Relaxed structures: P6/mmm BaAg5(10-10) on R-3c Ti2O3(11-20)

3 cells of BaAg5(10-10) on 2 of Ti2O3(11-20), with [1-21-3] along [2-201]; the film is strained by +1.1% and +0.9% in the plane and −0.9% along its normal. The learned potential PET-MAD placed the film on the substrate, for up to three pairs of terminations. DFT then relaxed up to 6 Å on each side of the interface, with the rest of the substrate held and the rest of the film rigid, and the same atoms of each slab alone.

The interface (45 Ag, 9 Ba, 60 O and 40 Ti atoms), relaxed in r2SCAN+rVV10:
154
Lattice="0.6957 7.4246 0 -10.8995 0 0 0 0 40.32" pbc="T T F"
O -10.377 5.563 6.618
O -4.927 5.563 6.618
O -7.281 0.684 6.796
O -1.831 0.684 6.796
O -8.71 3.027 6.795
O -3.261 3.027 6.795
Ti -8.912 4.801 7.445
Ti -3.463 4.801 7.445
Ti -6.388 6.335 7.444
Ti -0.938 6.335 7.444
Ti -9.026 1.185 7.658
Ti -3.576 1.185 7.658
Ti -6.967 2.524 7.66
Ti -1.517 2.524 7.66
O -6.945 4.427 8.244
O -1.496 4.427 8.244
O -8.353 6.708 8.241
O -2.904 6.708 8.241
O -10.723 1.854 8.427
O -5.273 1.854 8.427
O -7.996 1.856 9.172
O -2.546 1.856 9.172
O -9.622 4.409 9.221
O -4.172 4.409 9.221
O -5.682 6.727 9.22
O -0.232 6.727 9.22
Ti -6.032 4.862 10.015
Ti -0.583 4.862 10.015
Ti -9.27 6.271 10.015
Ti -3.82 6.271 10.015
Ti -6.313 1.148 10.085
Ti -0.864 1.148 10.085
Ti -9.684 2.562 10.085
Ti -4.234 2.562 10.085
O -9.936 0.661 10.852
O -4.487 0.661 10.852
O -6.06 3.052 10.853
O -0.61 3.052 10.853
O -7.651 5.567 10.979
O -2.201 5.567 10.979
O -10.376 5.569 11.623
O -4.926 5.569 11.623
O -7.253 0.688 11.783
O -1.803 0.688 11.783
O -8.748 3.024 11.783
O -3.299 3.024 11.783
Ti -9.098 1.154 12.583
Ti -3.648 1.154 12.583
Ti -6.904 2.559 12.583
Ti -1.454 2.559 12.583
Ti -8.75 4.866 12.583
Ti -3.3 4.866 12.583
Ti -6.556 6.271 12.583
Ti -1.106 6.271 12.583
O -6.899 4.402 13.368
O -1.444 4.398 13.364
O -8.406 6.735 13.368
O -2.962 6.738 13.364
O -5.266 1.85 13.523
O 0.164 1.862 13.522
O -8.001 1.856 14.171
O -2.551 1.856 14.185
O -9.601 4.402 14.306
O -4.18 4.408 14.336
O -5.705 6.734 14.306
O -0.226 6.729 14.336
Ti -6.387 1.135 15.127
Ti -9.616 2.578 15.127
Ti -0.534 4.822 15.103
Ti -6.06 4.878 15.126
Ti -9.247 6.258 15.126
Ti -3.871 6.314 15.103
Ti -0.947 1.18 15.157
Ti -4.156 2.533 15.158
O -9.961 0.698 15.846
O -6.041 3.014 15.846
O -4.526 0.696 15.936
O -0.576 3.017 15.936
O -2.203 5.569 15.977
O -7.653 5.568 16.089
O -10.336 5.555 16.703
O -4.97 5.581 16.702
O -7.267 0.657 16.829
O -8.736 3.056 16.829
O -1.829 0.705 16.909
O -3.273 3.009 16.91
Ti -3.297 4.887 17.453
Ti -1.109 6.251 17.451
Ti -9.163 1.129 17.558
Ti -6.84 2.582 17.559
Ti -8.735 4.917 17.795
Ti -6.572 6.218 17.793
Ti -3.732 1.136 17.852
Ti -1.371 2.576 17.852
O -6.907 4.314 18.399
O -1.544 4.427 18.382
O -2.861 6.711 18.383
O -8.399 6.822 18.399
O -10.663 1.801 18.464
O -5.339 1.91 18.464
Ba -10.034 0.47 20.629
Ag -2.548 1.859 20.554
Ba -5.958 3.247 20.628
Ag -9.593 4.384 20.598
Ag -5.706 6.758 20.596
Ba -2.196 5.568 20.667
Ag -4.494 0.658 22.339
Ag -0.597 3.058 22.341
Ag -7.648 5.573 22.399
Ag -7.203 0.642 23.093
Ag -1.771 0.611 23.121
Ag -8.786 3.078 23.094
Ag -3.32 3.106 23.12
Ag -10.376 5.536 23.16
Ag -4.919 5.606 23.16
Ag -9.928 0.614 23.969
Ag -6.062 3.105 23.969
Ag -2.198 5.572 24.007
Ba -4.476 0.623 25.628
Ag -7.995 1.86 25.628
Ba -0.611 3.097 25.628
Ag -4.13 4.335 25.628
Ba -7.645 5.572 25.628
Ag -0.265 6.809 25.628
Ag -9.927 0.621 27.292
Ag -6.062 3.096 27.292
Ag -2.197 5.571 27.292
Ag -7.202 0.623 28.128
Ag -1.752 0.623 28.128
Ag -8.786 3.098 28.128
Ag -3.337 3.097 28.128
Ag -10.372 5.572 28.128
Ag -4.921 5.573 28.128
Ag -4.477 0.621 28.962
Ag -0.612 3.096 28.962
Ag -7.647 5.571 28.962
Ba -9.925 0.62 30.598
Ag -2.545 1.859 30.615
Ba -6.061 3.094 30.598
Ag -9.579 4.333 30.615
Ba -2.195 5.569 30.598
Ag -5.714 6.808 30.615
Ag -4.478 0.62 32.441
Ag -0.613 3.095 32.441
Ag -7.648 5.57 32.441
Ag -1.73 0.583 33.024
Ag -7.227 0.657 33.023
Ag -8.764 3.058 33.024
Ag -3.361 3.132 33.023
Ag -4.899 5.532 33.024
Ag 0.503 5.607 33.023
Ag -9.929 0.619 33.757
Ag -6.064 3.094 33.757
Ag -2.199 5.569 33.757

The strained slab of P6/mmm BaAg5(10-10) alone (45 Ag and 9 Ba atoms), relaxed in r2SCAN+rVV10:
54
Lattice="0.6957 7.4246 0 -10.8995 0 0 0 0 26.88" pbc="T T F"
Ba -9.923 0.624 6.814
Ba -6.057 3.095 6.818
Ba -2.192 5.571 6.813
Ag -2.543 1.86 7.018
Ag -9.577 4.335 7.018
Ag -5.711 6.807 7.019
Ag -4.472 0.618 8.631
Ag -0.61 3.097 8.631
Ag -7.646 5.574 8.632
Ag -1.734 0.59 9.385
Ag -7.213 0.657 9.383
Ag -8.77 3.065 9.385
Ag -3.351 3.13 9.386
Ag -4.907 5.539 9.387
Ag 0.514 5.605 9.385
Ag -9.923 0.621 10.195
Ag -6.061 3.098 10.198
Ag -2.196 5.573 10.195
Ba -4.473 0.624 11.902
Ag -7.992 1.861 11.901
Ba -0.608 3.099 11.902
Ag -4.127 4.336 11.901
Ba -7.643 5.574 11.902
Ag -0.262 6.811 11.901
Ag -9.924 0.623 13.566
Ag -6.059 3.098 13.566
Ag -2.194 5.572 13.566
Ag -7.2 0.624 14.401
Ag -1.749 0.624 14.401
Ag -8.783 3.099 14.401
Ag -3.334 3.099 14.401
Ag -10.369 5.574 14.401
Ag -4.918 5.574 14.401
Ag -4.474 0.623 15.235
Ag -0.609 3.097 15.235
Ag -7.644 5.572 15.235
Ba -9.923 0.621 16.871
Ag -2.542 1.86 16.888
Ba -6.058 3.096 16.871
Ag -9.576 4.335 16.888
Ba -2.193 5.571 16.871
Ag -5.711 6.81 16.888
Ag -4.475 0.621 18.715
Ag -0.61 3.096 18.715
Ag -7.645 5.571 18.715
Ag -1.727 0.584 19.297
Ag -7.224 0.659 19.296
Ag -8.761 3.059 19.297
Ag -3.359 3.134 19.296
Ag -4.896 5.534 19.297
Ag 0.506 5.609 19.296
Ag -9.926 0.621 20.031
Ag -6.061 3.095 20.031
Ag -2.196 5.57 20.031

The interface (45 Ag, 9 Ba, 60 O and 40 Ti atoms), relaxed in r2SCAN+rVV10:
154
Lattice="0.6957 7.4246 0 -10.8995 0 0 0 0 40.32" pbc="T T F"
O -10.377 5.563 6.846
O -4.927 5.563 6.846
O -7.281 0.684 7.024
O -1.831 0.684 7.024
O -8.71 3.027 7.023
O -3.261 3.027 7.023
Ti -8.912 4.801 7.673
Ti -3.463 4.801 7.673
Ti -6.388 6.335 7.673
Ti -0.938 6.335 7.673
Ti -9.026 1.185 7.886
Ti -3.576 1.185 7.886
Ti -6.967 2.524 7.888
Ti -1.517 2.524 7.888
O -6.945 4.427 8.473
O -1.496 4.427 8.473
O -8.353 6.708 8.47
O -2.904 6.708 8.47
O -10.723 1.854 8.655
O -5.273 1.854 8.655
O -7.996 1.856 9.401
O -2.546 1.856 9.401
O -9.622 4.409 9.449
O -4.172 4.409 9.449
O -5.682 6.727 9.448
O -0.232 6.727 9.448
Ti -6.032 4.862 10.244
Ti -0.583 4.862 10.244
Ti -9.27 6.271 10.243
Ti -3.82 6.271 10.243
Ti -6.313 1.148 10.314
Ti -0.864 1.148 10.314
Ti -9.684 2.562 10.313
Ti -4.234 2.562 10.313
O -9.936 0.661 11.081
O -4.487 0.661 11.081
O -6.06 3.052 11.081
O -0.61 3.052 11.081
O -7.651 5.567 11.207
O -2.201 5.567 11.207
O -10.376 5.569 11.851
O -4.926 5.569 11.851
O -7.253 0.688 12.011
O -1.803 0.688 12.011
O -8.748 3.024 12.011
O -3.299 3.024 12.011
Ti -9.098 1.154 12.812
Ti -3.648 1.154 12.812
Ti -6.904 2.559 12.812
Ti -1.454 2.559 12.812
Ti -8.75 4.866 12.812
Ti -3.3 4.866 12.812
Ti -6.556 6.271 12.812
Ti -1.106 6.271 12.812
O -6.89 4.399 13.584
O -1.445 4.4 13.585
O -8.415 6.737 13.584
O -2.961 6.737 13.585
O -5.274 1.858 13.757
O 0.172 1.854 13.757
O -8.001 1.856 14.399
O -2.551 1.856 14.403
O -9.608 4.396 14.539
O -4.162 4.403 14.549
O -5.698 6.74 14.539
O -0.244 6.734 14.549
Ti -6.018 4.844 15.337
Ti -0.548 4.836 15.327
Ti -9.287 6.292 15.337
Ti -3.859 6.3 15.327
Ti -6.399 1.162 15.384
Ti -0.947 1.157 15.381
Ti -9.603 2.55 15.384
Ti -4.155 2.555 15.381
O -9.957 0.698 16.112
O -4.512 0.703 16.118
O -6.045 3.014 16.112
O -0.59 3.009 16.118
O -7.653 5.568 16.22
O -2.203 5.568 16.235
O -10.374 5.552 16.899
O -4.931 5.584 16.9
O -7.28 0.694 17.076
O -1.838 0.686 17.084
O -8.722 3.017 17.077
O -3.265 3.025 17.084
Ti -3.259 4.924 17.803
Ti -1.146 6.212 17.804
Ti -8.701 4.904 17.858
Ti -6.606 6.232 17.857
Ti -9.172 1.127 17.964
Ti -3.744 1.11 17.964
Ti -6.831 2.585 17.965
Ti -1.359 2.601 17.964
O -6.833 4.396 18.47
O -1.451 4.411 18.539
O -8.474 6.74 18.47
O -2.954 6.726 18.541
O 0.163 1.832 18.617
O -5.267 1.878 18.616
Ag -2.56 1.867 20.387
Ag -9.705 4.304 20.367
Ag -5.616 6.846 20.369
Ag -8.008 1.862 20.681
Ag -6.917 4.392 21.076
Ag -8.403 6.756 21.077
Ag -5.228 1.867 21.173
Ag 0.11 1.858 21.172
Ag -1.444 4.271 21.197
Ag -2.975 6.881 21.195
Ag -4.194 4.412 21.677
Ag -0.226 6.737 21.681
Ag -9.917 0.579 23.496
Ag -6.099 3.147 23.496
Ba -9.537 4.275 23.497
Ag -2.212 5.576 23.54
Ba -5.782 6.873 23.498
Ba -2.558 1.862 23.557
Ag -8.008 1.862 25.187
Ag -4.142 4.337 25.187
Ag -0.277 6.811 25.187
Ag -5.283 1.863 26.022
Ag 0.167 1.863 26.022
Ag -6.867 4.338 26.022
Ag -1.418 4.338 26.022
Ag -8.452 6.813 26.022
Ag -3.002 6.813 26.022
Ag -2.558 1.862 26.857
Ag -9.592 4.337 26.857
Ag -5.727 6.811 26.857
Ag -4.491 0.625 28.521
Ba -8.006 1.863 28.521
Ag -0.626 3.1 28.521
Ba -4.141 4.338 28.521
Ag -7.66 5.575 28.521
Ba -0.276 6.813 28.521
Ag -2.56 1.861 30.205
Ag -9.594 4.336 30.205
Ag -5.729 6.811 30.205
Ag -5.272 1.843 31.011
Ag 0.154 1.879 31.017
Ag -1.407 4.318 31.011
Ag -6.88 4.354 31.017
Ag -8.441 6.793 31.011
Ag -3.015 6.828 31.017
Ag -8.01 1.859 31.785
Ag -4.145 4.334 31.785
Ag -0.28 6.809 31.785
Ag -9.94 0.62 33.422
Ag -6.075 3.095 33.422
Ag -2.21 5.57 33.422
Ba -2.552 1.859 33.573
Ba -9.586 4.334 33.573
Ba -5.721 6.809 33.573

The strained slab of P6/mmm BaAg5(10-10) alone (45 Ag and 9 Ba atoms), relaxed in r2SCAN+rVV10:
54
Lattice="0.6957 7.4246 0 -10.8995 0 0 0 0 26.88" pbc="T T F"
Ag -2.561 1.857 6.851
Ag -9.595 4.332 6.852
Ag -5.732 6.809 6.851
Ag -5.258 1.825 7.579
Ag 0.136 1.891 7.578
Ag -1.394 4.298 7.578
Ag -6.898 4.368 7.579
Ag -8.428 6.774 7.579
Ag -3.034 6.841 7.579
Ag -8.011 1.859 8.167
Ag -4.146 4.333 8.171
Ag -0.281 6.807 8.167
Ag -9.943 0.621 9.976
Ba -2.555 1.86 9.994
Ag -6.078 3.097 9.977
Ba -9.593 4.334 9.994
Ag -2.212 5.572 9.976
Ba -5.725 6.812 9.994
Ag -8.01 1.858 11.647
Ag -4.145 4.333 11.647
Ag -0.28 6.808 11.647
Ag -5.286 1.86 12.482
Ag 0.165 1.86 12.482
Ag -6.87 4.335 12.482
Ag -1.421 4.335 12.482
Ag -8.455 6.809 12.482
Ag -3.005 6.81 12.482
Ag -2.561 1.858 13.317
Ag -9.595 4.333 13.317
Ag -5.73 6.808 13.317
Ag -4.494 0.622 14.981
Ba -8.009 1.86 14.981
Ag -0.629 3.097 14.981
Ba -4.144 4.335 14.981
Ag -7.663 5.572 14.981
Ba -0.279 6.809 14.981
Ag -2.563 1.858 16.665
Ag -9.597 4.332 16.665
Ag -5.732 6.807 16.665
Ag -5.275 1.839 17.471
Ag 0.151 1.875 17.477
Ag -1.41 4.314 17.471
Ag -6.883 4.35 17.477
Ag -8.444 6.789 17.471
Ag -3.018 6.825 17.477
Ag -8.013 1.856 18.245
Ag -4.148 4.33 18.245
Ag -0.283 6.805 18.245
Ag -9.943 0.617 19.882
Ag -6.077 3.091 19.882
Ag -2.212 5.566 19.882
Ba -2.554 1.856 20.033
Ba -9.589 4.331 20.033
Ba -5.724 6.806 20.033
